Relaxed structures from a DFT study of CCHCHC(O)CHC adsorbed on Rh(111)

They can include metastable forms and reference structures, such as a clean host or a free molecule. Learned potentials proposed many of the starting structures, and made any amorphous part.

A slab (C6H3ORh64), relaxed in rev-vdW-DF2 with the first 32 atoms held:
74
Lattice="10.7803 0 0 -5.3901 9.336 0 0 0 25" pbc="T T F"
Rh 0 1.556 6
Rh 2.695 1.556 6
Rh 5.39 1.556 6
Rh 8.085 1.556 6
Rh -1.347 3.89 6
Rh 1.347 3.89 6
Rh 4.043 3.89 6
Rh 6.738 3.89 6
Rh -2.695 6.224 6
Rh 0 6.224 6
Rh 2.695 6.224 6
Rh 5.39 6.224 6
Rh -4.043 8.558 6
Rh -1.348 8.558 6
Rh 1.348 8.558 6
Rh 4.043 8.558 6
Rh 1.347 0.778 8.2
Rh 4.043 0.778 8.2
Rh 6.738 0.778 8.2
Rh 9.433 0.778 8.2
Rh 0 3.112 8.2
Rh 2.695 3.112 8.2
Rh 5.39 3.112 8.2
Rh 8.085 3.112 8.2
Rh -1.347 5.446 8.2
Rh 1.347 5.446 8.2
Rh 4.043 5.446 8.2
Rh 6.738 5.446 8.2
Rh -2.695 7.78 8.2
Rh 0 7.78 8.2
Rh 2.695 7.78 8.2
Rh 5.39 7.78 8.2
Rh 8.077 0.008 10.344
Rh 0.013 0.01 10.384
Rh 2.682 0.003 10.397
Rh 5.391 0.002 10.366
Rh -1.338 2.319 10.386
Rh 1.332 2.337 10.367
Rh 4.027 2.317 10.378
Rh 6.724 2.326 10.351
Rh -0.008 4.665 10.363
Rh 2.685 4.665 10.362
Rh 5.378 4.665 10.358
Rh 8.087 4.662 10.356
Rh -4.045 7.017 10.376
Rh -1.347 7.008 10.368
Rh 1.353 7.018 10.38
Rh 4.04 7.008 10.362
Rh 5.364 1.576 12.528
Rh -1.399 3.926 12.526
Rh 4.06 3.898 12.521
Rh 6.727 3.89 12.534
Rh -2.686 6.205 12.521
Rh 0.004 6.241 12.541
Rh 2.703 6.2 12.522
Rh 5.393 6.19 12.516
Rh -1.304 8.538 12.546
Rh 4.078 8.51 12.531
Rh 2.731 1.518 12.62
Rh 8.051 1.626 12.597
Rh 1.34 3.979 12.608
Rh -4.003 8.48 12.609
Rh -0.058 1.554 12.707
Rh 1.334 8.552 12.676
C 8.12 0.061 13.795
C 1.39 2.495 13.799
C 3.865 9.095 14.603
C 10.297 0.814 14.719
C 1.906 1.552 14.709
C 0.926 0.416 14.784
O -4.085 8.528 14.77
H -0.757 1.747 15.226
H 3.889 8.226 15.271
H 2.702 1.69 15.444

A slab (C6H3ORh64), relaxed in rev-vdW-DF2 with the first 32 atoms held:
74
Lattice="10.7803 0 0 -5.3901 9.336 0 0 0 25" pbc="T T F"
Rh 0 1.556 6
Rh 2.695 1.556 6
Rh 5.39 1.556 6
Rh 8.085 1.556 6
Rh -1.347 3.89 6
Rh 1.347 3.89 6
Rh 4.043 3.89 6
Rh 6.738 3.89 6
Rh -2.695 6.224 6
Rh 0 6.224 6
Rh 2.695 6.224 6
Rh 5.39 6.224 6
Rh -4.043 8.558 6
Rh -1.348 8.558 6
Rh 1.348 8.558 6
Rh 4.043 8.558 6
Rh 1.347 0.778 8.2
Rh 4.043 0.778 8.2
Rh 6.738 0.778 8.2
Rh 9.433 0.778 8.2
Rh 0 3.112 8.2
Rh 2.695 3.112 8.2
Rh 5.39 3.112 8.2
Rh 8.085 3.112 8.2
Rh -1.347 5.446 8.2
Rh 1.347 5.446 8.2
Rh 4.043 5.446 8.2
Rh 6.738 5.446 8.2
Rh -2.695 7.78 8.2
Rh 0 7.78 8.2
Rh 2.695 7.78 8.2
Rh 5.39 7.78 8.2
Rh 6.72 2.329 10.348
Rh 0.009 0.009 10.38
Rh 2.696 0.007 10.358
Rh 5.389 0.01 10.382
Rh 8.075 0.007 10.352
Rh 1.335 2.318 10.382
Rh 4.043 2.324 10.361
Rh 9.438 2.321 10.376
Rh -2.697 4.67 10.36
Rh -0.006 4.675 10.372
Rh 2.681 4.671 10.362
Rh 5.377 4.676 10.365
Rh -4.044 7.012 10.377
Rh -1.353 7.02 10.37
Rh 1.347 7.025 10.382
Rh 4.039 7.013 10.37
Rh 5.373 1.607 12.521
Rh -1.356 3.915 12.533
Rh 1.327 3.896 12.533
Rh 4.02 3.896 12.535
Rh 6.722 3.906 12.534
Rh -2.696 6.196 12.519
Rh 2.689 6.193 12.526
Rh 5.383 6.198 12.532
Rh 0.001 6.253 12.546
Rh 4.076 8.527 12.549
Rh 2.684 1.625 12.604
Rh 8.051 1.65 12.571
Rh -4.07 8.515 12.595
Rh -0.04 1.574 12.674
Rh -1.314 8.542 12.654
Rh 1.342 8.561 12.693
C 2.708 0.059 13.796
C 8.137 0.114 13.79
C 3.914 9.242 14.587
C -0.502 1.04 14.698
C -3.673 8.984 14.714
H -0.939 1.947 15.144
C 0.823 0.738 15.321
H 3.975 8.402 15.292
H -3.494 8.117 15.363
O 1.249 1.35 16.285

A slab (C6H3ORh64), relaxed in rev-vdW-DF2 with the first 32 atoms held:
74
Lattice="10.7803 0 0 -5.3901 9.336 0 0 0 25" pbc="T T F"
Rh 0 1.556 6
Rh 2.695 1.556 6
Rh 5.39 1.556 6
Rh 8.085 1.556 6
Rh -1.347 3.89 6
Rh 1.347 3.89 6
Rh 4.043 3.89 6
Rh 6.738 3.89 6
Rh -2.695 6.224 6
Rh 0 6.224 6
Rh 2.695 6.224 6
Rh 5.39 6.224 6
Rh -4.043 8.558 6
Rh -1.348 8.558 6
Rh 1.348 8.558 6
Rh 4.043 8.558 6
Rh 1.347 0.778 8.2
Rh 4.043 0.778 8.2
Rh 6.738 0.778 8.2
Rh 9.433 0.778 8.2
Rh 0 3.112 8.2
Rh 2.695 3.112 8.2
Rh 5.39 3.112 8.2
Rh 8.085 3.112 8.2
Rh -1.347 5.446 8.2
Rh 1.347 5.446 8.2
Rh 4.043 5.446 8.2
Rh 6.738 5.446 8.2
Rh -2.695 7.78 8.2
Rh 0 7.78 8.2
Rh 2.695 7.78 8.2
Rh 5.39 7.78 8.2
Rh 1.341 2.334 10.347
Rh 2.695 4.683 10.345
Rh 5.398 4.674 10.345
Rh -0.004 0.013 10.37
Rh 2.695 0.019 10.382
Rh -1.329 2.32 10.379
Rh 4.04 2.325 10.362
Rh 6.736 2.329 10.356
Rh -2.665 4.663 10.383
Rh 0.01 4.673 10.38
Rh -4.025 7.018 10.376
Rh -1.349 7.011 10.403
Rh 1.327 6.996 10.377
Rh 4.038 7.011 10.35
Rh -0.018 9.328 10.371
Rh 2.676 9.332 10.365
Rh 8.028 1.528 12.527
Rh 5.415 1.566 12.521
Rh 4.104 3.924 12.508
Rh 6.721 3.888 12.528
Rh -2.747 6.201 12.528
Rh 5.372 6.207 12.519
Rh 2.719 6.26 12.515
Rh 3.967 8.536 12.52
Rh 2.711 1.629 12.636
Rh -1.411 3.823 12.606
Rh 1.444 3.927 12.557
Rh -4.146 8.509 12.574
Rh 1.287 8.537 12.557
Rh -0.079 1.495 12.668
Rh -0.028 6.243 12.701
Rh -1.374 8.562 12.708
C 2.585 0.046 13.805
C -0.004 4.602 13.786
O 1.891 2.795 14.29
C 0.622 2.366 14.532
C -0.365 3.489 14.615
C -3.947 9.259 14.658
C 0.399 0.964 14.769
H 10.277 0.678 15.316
H -1.118 3.522 15.408
H -4.011 8.422 15.362

A slab (C6H3ORh64), relaxed in rev-vdW-DF2 with the first 32 atoms held:
74
Lattice="10.7803 0 0 -5.3901 9.336 0 0 0 25" pbc="T T F"
Rh 0 1.556 6
Rh 2.695 1.556 6
Rh 5.39 1.556 6
Rh 8.085 1.556 6
Rh -1.347 3.89 6
Rh 1.347 3.89 6
Rh 4.043 3.89 6
Rh 6.738 3.89 6
Rh -2.695 6.224 6
Rh 0 6.224 6
Rh 2.695 6.224 6
Rh 5.39 6.224 6
Rh -4.043 8.558 6
Rh -1.348 8.558 6
Rh 1.348 8.558 6
Rh 4.043 8.558 6
Rh 1.347 0.778 8.2
Rh 4.043 0.778 8.2
Rh 6.738 0.778 8.2
Rh 9.433 0.778 8.2
Rh 0 3.112 8.2
Rh 2.695 3.112 8.2
Rh 5.39 3.112 8.2
Rh 8.085 3.112 8.2
Rh -1.347 5.446 8.2
Rh 1.347 5.446 8.2
Rh 4.043 5.446 8.2
Rh 6.738 5.446 8.2
Rh -2.695 7.78 8.2
Rh 0 7.78 8.2
Rh 2.695 7.78 8.2
Rh 5.39 7.78 8.2
Rh -0.005 4.668 10.349
Rh -1.362 6.997 10.346
Rh 10.775 0.001 10.36
Rh -1.345 2.34 10.372
Rh 1.333 2.336 10.358
Rh 4.041 2.334 10.357
Rh 6.736 2.337 10.373
Rh -2.692 4.672 10.37
Rh 2.687 4.673 10.376
Rh 5.379 4.684 10.374
Rh 1.354 6.991 10.372
Rh 4.039 7.011 10.355
Rh 6.728 7.004 10.357
Rh -2.701 9.335 10.36
Rh 0.019 9.321 10.392
Rh 2.681 9.324 10.392
Rh -0.007 1.532 12.533
Rh 2.687 1.56 12.533
Rh 5.379 1.573 12.531
Rh 8.086 1.591 12.54
Rh 4.044 3.843 12.523
Rh 6.74 3.897 12.546
Rh -2.743 6.253 12.532
Rh -0.041 6.269 12.54
Rh -4.019 8.587 12.524
Rh -1.372 8.565 12.523
Rh 1.369 3.853 12.616
Rh 2.668 6.176 12.587
Rh 5.43 6.209 12.632
Rh 1.315 8.58 12.634
Rh 4.039 8.629 12.609
Rh -1.377 3.892 12.658
C 0.037 4.738 13.797
C 4.071 7.074 13.775
C 3.175 6.47 14.713
O 1.345 8.076 14.665
C 1.829 6.919 14.965
C 0.158 5.027 15.215
H 3.493 5.571 15.252
C 0.944 5.997 15.746
H -0.465 4.43 15.892
H 0.93 6.16 16.829

A slab (C6H3ORh64), relaxed in rev-vdW-DF2 with the first 32 atoms held:
74
Lattice="10.7803 0 0 -5.3901 9.336 0 0 0 25" pbc="T T F"
Rh 0 1.556 6
Rh 2.695 1.556 6
Rh 5.39 1.556 6
Rh 8.085 1.556 6
Rh -1.347 3.89 6
Rh 1.347 3.89 6
Rh 4.043 3.89 6
Rh 6.738 3.89 6
Rh -2.695 6.224 6
Rh 0 6.224 6
Rh 2.695 6.224 6
Rh 5.39 6.224 6
Rh -4.043 8.558 6
Rh -1.348 8.558 6
Rh 1.348 8.558 6
Rh 4.043 8.558 6
Rh 1.347 0.778 8.2
Rh 4.043 0.778 8.2
Rh 6.738 0.778 8.2
Rh 9.433 0.778 8.2
Rh 0 3.112 8.2
Rh 2.695 3.112 8.2
Rh 5.39 3.112 8.2
Rh 8.085 3.112 8.2
Rh -1.347 5.446 8.2
Rh 1.347 5.446 8.2
Rh 4.043 5.446 8.2
Rh 6.738 5.446 8.2
Rh -2.695 7.78 8.2
Rh 0 7.78 8.2
Rh 2.695 7.78 8.2
Rh 5.39 7.78 8.2
Rh 2.678 4.665 10.323
Rh 5.372 4.666 10.345
Rh 2.687 0.007 10.362
Rh 5.405 0.019 10.38
Rh 1.351 2.341 10.375
Rh 4.043 2.322 10.356
Rh 6.735 2.335 10.387
Rh 9.43 2.335 10.371
Rh 0.004 4.673 10.376
Rh 8.08 4.669 10.375
Rh -1.346 7.008 10.356
Rh 1.353 7.013 10.366
Rh 4.046 6.992 10.374
Rh 6.719 6.995 10.37
Rh 2.719 9.327 10.413
Rh 5.373 9.328 10.395
Rh 2.658 1.503 12.531
Rh -0.001 1.575 12.539
Rh -1.333 3.899 12.54
Rh -2.655 6.244 12.511
Rh -0.035 6.271 12.524
Rh 2.652 6.28 12.51
Rh -4.02 8.559 12.521
Rh -1.337 8.601 12.527
Rh 1.32 8.611 12.543
Rh 8.129 1.547 12.552
Rh 4.009 3.849 12.56
Rh 6.798 3.921 12.61
Rh 5.444 6.216 12.598
Rh 1.308 3.894 12.675
Rh 4.068 8.535 12.72
Rh 5.401 1.598 12.761
C 2.732 4.691 13.799
C 5.334 3.279 13.883
C 3.035 5.824 14.593
C 4.402 6.424 14.611
C 5.986 4.237 14.704
C 5.666 5.688 14.697
O 4.42 7.743 14.71
H 6.454 6.303 15.149
H 2.311 6.287 15.273
H 6.74 3.915 15.433
